Relaxed surfaces of Ca3F2C18 (P-62m)

Miller indices refer to the conventional cell with roughly a = 7.5 Å, c = 4.9 Å. A slab's termination, or an adsorbate's site, needn't be the most stable one. Unless it was free, the lattice is the bulk crystal's, which may come from another functional.

A (0001) slab (54 C, 9 Ca and 6 F atoms), relaxed in r2SCAN+rVV10 with the first 23 atoms held:
69
Lattice="7.4339 0 0 -3.717 6.438 0 0 0 27.4589" pbc="T T F"
C 1.238 0.715 12.486
C 3.713 0.716 12.486
C 6.195 0.715 12.486
C 0 1.43 12.486
C 2.475 1.434 12.486
C 4.955 1.427 12.486
C 0.004 2.861 12.486
C 2.481 2.864 12.486
C 4.957 2.857 12.486
C -1.236 3.574 12.486
C 1.24 3.581 12.486
C 3.721 3.577 12.486
C -1.242 5.004 12.486
C 1.238 5.011 12.486
C 3.717 5.008 12.486
C -2.479 5.723 12.486
C -0.004 5.722 12.486
C 2.478 5.723 12.486
Ca 4.607 0 14.973
F 3.717 2.146 14.973
Ca 1.414 2.448 14.973
Ca -2.303 3.99 14.973
F 0 4.292 14.973
C 3.716 0.715 7.495
C 2.477 1.432 7.512
C 4.956 1.429 7.512
C 0.001 2.861 7.512
C 2.478 2.863 7.495
C 4.957 2.86 7.495
C -1.239 3.575 7.495
C 1.24 3.578 7.495
C 3.718 3.577 7.512
C -1.24 5.006 7.512
C 1.239 5.009 7.512
C -0.001 5.723 7.495
C 1.241 0.718 7.598
C 6.191 0.716 7.598
C 0.001 1.434 7.598
C 3.718 5.004 7.598
C -2.476 5.72 7.598
C 2.474 5.722 7.598
Ca 4.614 0 10.029
F 3.717 2.146 10.003
Ca 1.41 2.442 10.029
Ca -2.307 3.996 10.029
F 0 4.292 10.003
C 1.238 0.715 17.381
C 6.196 0.715 17.381
C 0 1.43 17.381
C 3.717 5.008 17.381
C -2.479 5.723 17.381
C 2.479 5.723 17.381
C 3.713 0.717 17.457
C 2.473 1.435 17.458
C 4.955 1.424 17.458
C 0.007 2.859 17.458
C 2.482 2.864 17.457
C 4.957 2.857 17.457
C -1.235 3.574 17.457
C 1.24 3.581 17.457
C 3.724 3.579 17.458
C -1.244 5.003 17.458
C 1.238 5.014 17.458
C -0.004 5.721 17.457
Ca 4.612 0 19.804
Ca 1.411 2.444 19.804
Ca -2.306 3.994 19.804
F 3.717 2.146 20.298
F 0 4.292 20.298

A (10-12) slab (90 C, 15 Ca and 10 F atoms), relaxed in r2SCAN+rVV10 with the first 42 atoms held:
115
Lattice="7.4339 0 0 0 13.8038 0 0 0 26.3651" pbc="T T F"
C 1.24 11.361 11.121
C 3.721 11.364 11.12
C 6.198 11.367 11.119
Ca 1.414 4.077 11.269
F 3.717 3.795 11.378
C 1.238 10.026 11.637
C 3.717 10.029 11.636
C 6.192 10.033 11.634
C 2.478 9.362 11.893
C 4.955 9.363 11.893
C 7.43 9.363 11.893
Ca 4.607 1.793 12.151
C 2.478 8.029 12.409
C 4.955 8.028 12.409
C 7.43 8.027 12.409
C 1.238 7.364 12.665
C 3.717 7.361 12.667
C 6.192 7.358 12.668
F 3.717 13.596 12.925
Ca 1.414 13.313 13.034
C 1.24 6.03 13.181
C 3.721 6.027 13.182
C 6.198 6.024 13.184
C 0.004 5.358 13.441
C 2.481 5.362 13.439
C 4.957 5.355 13.442
Ca 5.131 11.876 13.589
F 0 11.594 13.698
C 0 4.024 13.956
C 2.475 4.027 13.955
C 4.955 4.021 13.957
C 1.238 3.357 14.214
C 3.713 3.358 14.213
C 6.195 3.357 14.214
Ca 0.89 9.592 14.472
C 1.238 2.023 14.73
C 3.713 2.022 14.73
C 6.195 2.023 14.729
C 0 1.356 14.987
C 2.475 1.353 14.988
C 4.955 1.359 14.986
F 0 7.59 15.245
F 2.899 12.304 7.398
Ca 4.788 13.199 7.771
Ca 6.118 8.335 7.97
Ca 1.071 11.722 8.393
C 3.726 4.193 8.529
C 6.209 4.179 8.487
C 3.727 5.646 8.532
C 6.208 5.635 8.487
C 4.966 6.358 8.533
F 0.504 9.603 8.519
C 0.007 3.483 8.645
C 4.964 3.489 8.618
C 1.245 4.192 8.585
C 1.257 5.643 8.646
C 2.489 3.496 8.677
C 2.505 6.343 8.731
C 7.43 6.357 8.713
C 0.005 2.121 9.065
C 2.48 2.138 9.104
C 4.962 2.127 9.064
C 1.24 1.493 9.394
C 3.718 1.482 9.371
C 6.201 1.474 9.35
Ca 1.397 8.031 9.862
C 1.242 0.205 10.015
C 3.716 0.204 10.028
C 6.199 0.198 9.999
C 0 13.347 10.285
C 2.475 13.356 10.316
C 4.957 13.366 10.34
Ca 5.208 5.32 10.814
C 2.481 12.021 10.843
C 4.959 12.02 10.846
C 0.004 12.037 10.881
F 6.609 3.615 11.354
F 2.854 7.921 15.209
Ca 5.059 7.242 15.399
C 0.013 0.031 15.545
C 2.478 0.017 15.517
C 4.962 0.014 15.484
Ca 1.512 6.123 15.729
C 3.715 13.148 15.761
C 1.245 13.18 15.83
C 6.211 13.165 15.791
C 3.72 11.846 16.375
C 1.248 11.86 16.407
C 6.209 11.871 16.418
C 0.015 11.226 16.726
C 2.482 11.207 16.701
C 4.964 11.217 16.722
Ca 4.946 3.137 16.998
C 0.015 9.918 17.305
C 2.489 9.923 17.327
C 4.965 9.916 17.311
Ca 1.21 2.583 17.507
C 1.252 9.26 17.582
C 3.726 9.266 17.595
C 6.209 9.257 17.56
C 3.709 5.046 17.668
C 6.227 5.038 17.653
C 4.973 5.74 17.806
C 1.256 4.993 17.908
C 0.015 5.718 17.943
C 6.215 7.882 17.938
F 3.39 1.57 18.011
F 6.472 1.573 18.012
C 2.497 5.717 18.001
C 0.014 7.173 18.042
C 4.971 7.181 18.008
C 1.253 7.88 17.975
C 3.728 7.888 17.965
Ca 4.933 13.79 17.962
C 2.495 7.178 18.079

A (10-12) slab (90 C, 15 Ca and 10 F atoms), relaxed in r2SCAN+rVV10 with the first 45 atoms held:
115
Lattice="7.4339 0 0 0 13.8038 0 0 0 27.1395" pbc="T T F"
F 3.717 3.795 11.378
C 1.238 10.026 11.637
C 3.717 10.029 11.636
C 6.192 10.033 11.634
C 2.478 9.362 11.893
C 4.955 9.363 11.893
C 7.43 9.363 11.893
Ca 4.607 1.793 12.151
C 2.478 8.029 12.409
C 4.955 8.028 12.409
C 7.43 8.027 12.409
C 1.238 7.364 12.665
C 3.717 7.361 12.667
C 6.192 7.358 12.668
F 3.717 13.596 12.925
Ca 1.414 13.313 13.034
C 1.24 6.03 13.181
C 3.721 6.027 13.182
C 6.198 6.024 13.184
C 0.004 5.358 13.441
C 2.481 5.362 13.439
C 4.957 5.355 13.442
Ca 5.131 11.876 13.589
F 0 11.594 13.698
C 0 4.024 13.956
C 2.475 4.027 13.955
C 4.955 4.021 13.957
C 1.238 3.357 14.214
C 3.713 3.358 14.213
C 6.195 3.357 14.214
Ca 0.89 9.592 14.472
C 1.238 2.023 14.73
C 3.713 2.022 14.73
C 6.195 2.023 14.729
C 0 1.356 14.987
C 2.475 1.353 14.988
C 4.955 1.359 14.986
F 0 7.59 15.245
Ca 5.131 7.308 15.354
C 0.004 0.022 15.503
C 2.481 0.018 15.504
C 4.957 0.025 15.502
C 1.24 13.154 15.762
C 3.721 13.157 15.761
C 6.198 13.161 15.76
Ca 7.342 6.201 8.101
Ca 3.613 11.847 8.497
C 1.232 4.27 8.568
C 6.17 4.267 8.622
F 2.302 9.933 8.592
C 2.47 3.598 8.771
C 4.935 3.598 8.807
C 7.424 3.581 8.784
C 3.704 4.319 8.812
F 6.209 8.14 8.797
C 2.468 2.205 9.202
C 4.94 2.209 9.232
Ca 0.042 9.952 9.244
C 7.427 2.222 9.278
Ca 4.082 8.681 9.403
C 3.702 1.545 9.466
C 1.232 1.567 9.517
C 6.186 1.573 9.546
C 3.708 0.227 10.03
C 1.23 0.257 10.1
C 6.19 0.26 10.117
F 0.01 6.192 10.336
C 2.465 13.375 10.322
C 4.953 13.379 10.328
C 7.43 13.417 10.407
Ca 2.031 5.217 10.671
Ca 5.351 5.319 10.664
C 4.958 12.043 10.843
C 2.476 12.043 10.869
C 0.001 12.059 10.889
C 1.236 11.38 11.136
C 3.717 11.364 11.092
C 6.196 11.385 11.128
F 2.903 7.628 15.285
Ca 1.455 6.062 15.826
C 1.243 11.834 16.303
C 3.723 11.814 16.252
C 6.199 11.839 16.3
C 2.482 11.16 16.543
C 4.963 11.161 16.528
C 0.005 11.192 16.599
C 4.961 9.856 17.111
C 0.009 9.882 17.163
C 2.487 9.876 17.158
C 3.726 9.223 17.436
C 6.204 9.218 17.415
Ca 3.728 1.282 17.5
C 1.249 9.232 17.451
C 1.25 7.892 17.932
C 3.728 7.888 17.921
C 6.209 7.883 17.896
C 0.013 7.2 18.095
C 2.489 7.207 18.117
C 4.969 7.192 18.066
C 0.009 5.795 18.348
C 2.49 5.795 18.349
C 4.975 5.782 18.302
C 1.245 5.088 18.442
C 3.731 5.1 18.393
C 6.214 5.083 18.422
C 3.73 3.671 18.538
C 2.487 2.961 18.593
C 4.97 2.962 18.607
C 1.24 3.644 18.624
C 6.218 3.646 18.628
C 0.013 2.923 18.839
F 3.729 0.375 19.693
Ca 5.805 1.34 20.077
Ca 1.675 1.366 20.103
F 0.019 0.65 21.306

A (11-22) slab (90 C, 15 Ca and 10 F atoms), relaxed in r2SCAN+rVV10 with the first 46 atoms held:
115
Lattice="8.9453 0 0 0 12.8759 0 0 0 25.2607" pbc="T T F"
C 7.244 0.716 10.856
C 7.237 3.577 10.861
F 2.767 4.292 10.859
C 7.24 5.008 10.859
C 7.24 7.868 10.859
F 2.767 8.584 10.859
C 7.237 9.298 10.861
C 7.244 12.16 10.856
Ca 2.028 6.438 11.354
C 6.212 1.427 11.547
C 6.21 2.857 11.548
C 6.211 5.723 11.547
C 6.211 7.153 11.547
C 6.21 10.019 11.548
C 6.212 11.449 11.547
Ca 1.593 2.448 11.645
Ca 1.593 10.428 11.645
C 5.181 0.715 12.237
C 5.179 3.574 12.238
C 5.183 5.004 12.235
C 5.183 7.872 12.235
C 5.179 9.302 12.238
C 5.181 12.161 12.237
C 4.151 1.43 12.926
F 8.624 2.146 12.926
C 4.148 2.861 12.928
C 4.155 5.722 12.924
C 4.155 7.154 12.924
C 4.148 10.015 12.928
F 8.624 10.73 12.926
C 4.151 11.446 12.926
Ca 7.884 0 13.421
C 3.122 0.715 13.615
C 3.121 3.581 13.616
C 3.123 5.011 13.614
C 3.123 7.865 13.614
C 3.121 9.295 13.616
C 3.122 12.161 13.615
Ca 7.449 3.99 13.712
Ca 7.449 8.886 13.712
C 2.094 1.434 14.303
C 2.09 2.864 14.306
C 2.092 5.723 14.304
C 2.092 7.153 14.304
C 2.09 10.012 14.306
C 2.094 11.442 14.303
Ca 8.059 1.929 7.705
Ca 8.059 10.947 7.705
C 2.39 3.632 8.099
C 2.322 4.946 8.068
C 2.322 7.93 8.068
C 2.39 9.244 8.099
F 5.951 2.153 8.338
F 5.951 10.723 8.338
C 1.298 5.734 8.673
C 1.298 7.142 8.673
C 1.452 2.832 8.842
C 1.452 10.044 8.842
Ca 5.232 0 8.916
C 2.92 0.717 9.194
C 1.654 1.427 9.202
C 1.654 11.449 9.202
C 2.92 12.159 9.194
Ca 4.301 3.25 9.445
C 0.338 3.57 9.441
C 0.293 5.002 9.385
C 0.293 7.874 9.385
C 0.338 9.306 9.441
Ca 4.301 9.626 9.445
C 0.505 0.714 9.716
C 0.505 12.162 9.716
C 8.256 5.724 10.145
C 8.256 7.152 10.145
C 8.319 1.434 10.243
C 8.293 2.864 10.207
C 8.293 10.012 10.207
C 8.319 11.442 10.243
F 5.919 4.958 14.715
F 5.919 7.918 14.715
C 1.062 0.714 14.991
C 1.078 3.583 15.045
C 1.074 5.005 15.034
C 1.074 7.871 15.034
C 1.078 9.293 15.045
C 1.062 12.162 14.991
C 8.937 1.437 15.621
C 8.937 11.439 15.621
C 0.037 2.86 15.705
Ca 4.735 6.438 15.7
C 0.037 10.016 15.705
C 0.1 5.723 15.8
C 0.1 7.153 15.8
C 7.775 0.726 16.102
C 7.775 12.15 16.102
C 7.928 3.567 16.381
C 7.928 9.309 16.381
C 8.032 4.999 16.512
C 8.032 7.877 16.512
C 6.622 1.432 16.569
C 6.622 11.444 16.569
C 5.388 0.703 16.674
Ca 3.622 2.356 16.699
Ca 3.622 10.52 16.699
C 5.388 12.173 16.674
C 6.739 2.874 16.796
C 6.739 10.002 16.796
C 7.004 5.728 17.178
C 7.004 7.148 17.178
C 5.667 3.677 17.332
C 5.667 9.199 17.332
C 5.831 4.986 17.51
C 5.831 7.89 17.51
Ca 0.77 0 17.801
F 2.055 1.636 17.996
F 2.055 11.24 17.996
